Relaxed structures: Pa-3 CuS2(100) on P63/mmc Ru(10-10)

2 cells of CuS2(100) on 6 of Ru(10-10), with [01-1] along [1-210]; the film is strained by +4.8% and −0.6% in the plane and −1.9% along its normal. The learned potential PET-MAD placed the film on the substrate, for up to three pairs of terminations. DFT then relaxed up to 6 Å on each side of the interface, with the rest of the substrate held and the rest of the film rigid, and the same atoms of each slab alone.

The interface (16 Cu, 60 Ru and 32 S atoms), relaxed in r2SCAN+rVV10:
108
Lattice="8.0975 0 0 0 8.5338 0 0 0 34.56" pbc="T T F"
Ru 0.001 3.196 6.583
Ru 2.7 3.196 6.583
Ru 5.399 3.196 6.583
Ru 0.001 7.463 6.583
Ru 2.7 7.463 6.583
Ru 5.399 7.463 6.583
Ru 1.352 1.063 7.244
Ru 4.051 1.063 7.244
Ru 6.75 1.063 7.244
Ru 1.352 5.33 7.244
Ru 4.051 5.33 7.244
Ru 6.75 5.33 7.244
Ru 1.349 3.199 8.768
Ru 4.048 3.199 8.768
Ru 6.747 3.199 8.768
Ru 1.349 7.466 8.768
Ru 4.048 7.466 8.768
Ru 6.747 7.466 8.768
Ru 0 1.065 9.538
Ru 2.699 1.065 9.538
Ru 5.398 1.065 9.538
Ru 0 5.332 9.538
Ru 2.699 5.332 9.538
Ru 5.398 5.332 9.538
Ru 2.698 3.2 11.122
Ru 5.397 3.2 11.122
Ru 8.097 3.2 11.122
Ru 2.698 7.466 11.122
Ru 5.397 7.466 11.122
Ru 8.097 7.466 11.122
Ru 1.35 1.073 11.888
Ru 4.051 1.071 11.908
Ru 6.751 1.069 11.89
Ru 1.353 5.327 11.88
Ru 4.044 5.332 11.899
Ru 6.74 5.33 11.899
Ru 1.351 7.47 13.414
Ru 6.763 7.476 13.445
Ru 1.339 3.203 13.454
Ru 4.056 3.208 13.474
Ru 6.73 3.198 13.47
Ru 4.041 7.474 13.462
Ru 0.014 1.055 14.24
Ru 2.683 1.071 14.213
Ru 2.684 5.338 14.231
Ru 5.394 5.347 14.211
Ru 8.095 5.337 14.184
Ru 5.422 1.069 14.25
Ru 8.08 3.135 15.73
Ru 2.672 3.236 15.718
Ru 0.013 7.454 15.725
Ru 2.68 7.514 15.736
Ru 5.4 3.199 15.762
Ru 5.389 7.463 15.825
Ru 4.059 1.135 16.484
Ru 6.768 5.277 16.526
Ru 6.758 1.013 16.622
Ru 1.343 5.343 16.588
Ru 3.939 5.349 16.628
Ru 1.351 1.048 16.681
S 3.91 7.749 17.64
S 6.951 7.243 17.694
S 0.051 3.987 17.843
S 2.708 2.484 17.87
S 5.303 4.211 18.017
S 2.482 5.259 18.664
S 1.578 0.054 18.885
S 6.578 1.308 18.907
Cu 4.584 2.152 18.981
Cu 0.685 6.589 19.013
Cu 0.59 2.089 19.071
Cu 4.489 6.181 19.177
S 3.94 2.013 21.117
S 0.799 2.91 21.143
S 7.965 6.2 21.079
S 4.857 7.151 21.086
Cu 2.797 4.091 21.812
Cu 6.898 4.124 21.816
Cu 2.828 8.399 21.773
Cu 6.847 8.373 21.789
S 1.643 6.225 22.13
S 0.791 1.121 22.203
S 5.699 1.991 22.181
S 4.851 5.351 22.154
S 2.858 3.236 23.981
S 7.735 4.073 23.979
S 6.907 7.503 23.981
S 3.687 8.34 23.979
Cu 4.859 1.927 24.593
Cu 0.846 1.958 24.607
Cu 0.81 6.194 24.593
Cu 4.895 6.225 24.607
S 6.896 0.674 25.101
S 6.044 4.07 25.089
S 2.848 4.941 25.101
S 1.995 8.337 25.089
S 4.109 1.878 26.948
S 0.061 6.145 26.948
S 0.903 2.708 26.996
S 4.952 6.974 26.996
Cu 6.869 3.89 27.23
Cu 2.993 4.104 27.237
Cu 2.82 8.157 27.23
Cu 7.042 8.371 27.237
S 0.927 0.927 28.034
S 5.84 1.856 28.004
S 4.976 5.194 28.034
S 1.791 6.123 28.004

The strained slab of Pa-3 CuS2(100) alone (16 Cu and 32 S atoms), relaxed in r2SCAN+rVV10:
48
Lattice="8.0975 0 0 0 8.5338 0 0 0 23.04" pbc="T T F"
S 2.937 3.08 6.661
S 7.894 4.051 6.7
S 6.988 7.359 6.658
S 3.84 8.288 6.694
Cu 4.841 1.833 7.403
Cu 0.935 2.001 7.4
Cu 0.816 6.124 7.402
Cu 4.995 6.259 7.4
S 6.978 0.615 7.679
S 6.142 4.05 7.724
S 2.933 4.872 7.679
S 2.09 8.287 7.724
S 4.026 1.976 9.586
S 0.826 2.832 9.574
S 8.072 6.236 9.588
S 4.872 7.106 9.577
Cu 2.881 4.112 10.073
Cu 6.902 4.088 10.08
Cu 2.854 8.352 10.082
Cu 6.93 8.38 10.071
S 0.827 1.134 10.697
S 5.714 1.984 10.699
S 4.874 5.409 10.701
S 1.661 6.24 10.701
S 2.86 3.272 12.347
S 7.737 4.109 12.344
S 6.909 7.539 12.347
S 3.688 8.376 12.344
Cu 0.848 1.993 12.973
Cu 4.861 1.963 12.959
Cu 0.812 6.229 12.959
Cu 4.897 6.26 12.973
S 6.898 0.71 13.467
S 6.046 4.106 13.455
S 2.849 4.977 13.467
S 1.997 8.373 13.455
S 4.111 1.914 15.313
S 0.062 6.181 15.313
S 0.905 2.743 15.362
S 4.954 7.01 15.362
Cu 6.871 3.925 15.595
Cu 2.995 4.139 15.603
Cu 2.822 8.192 15.595
Cu 7.044 8.406 15.603
S 0.928 0.963 16.4
S 5.841 1.892 16.37
S 4.977 5.23 16.4
S 1.793 6.159 16.37
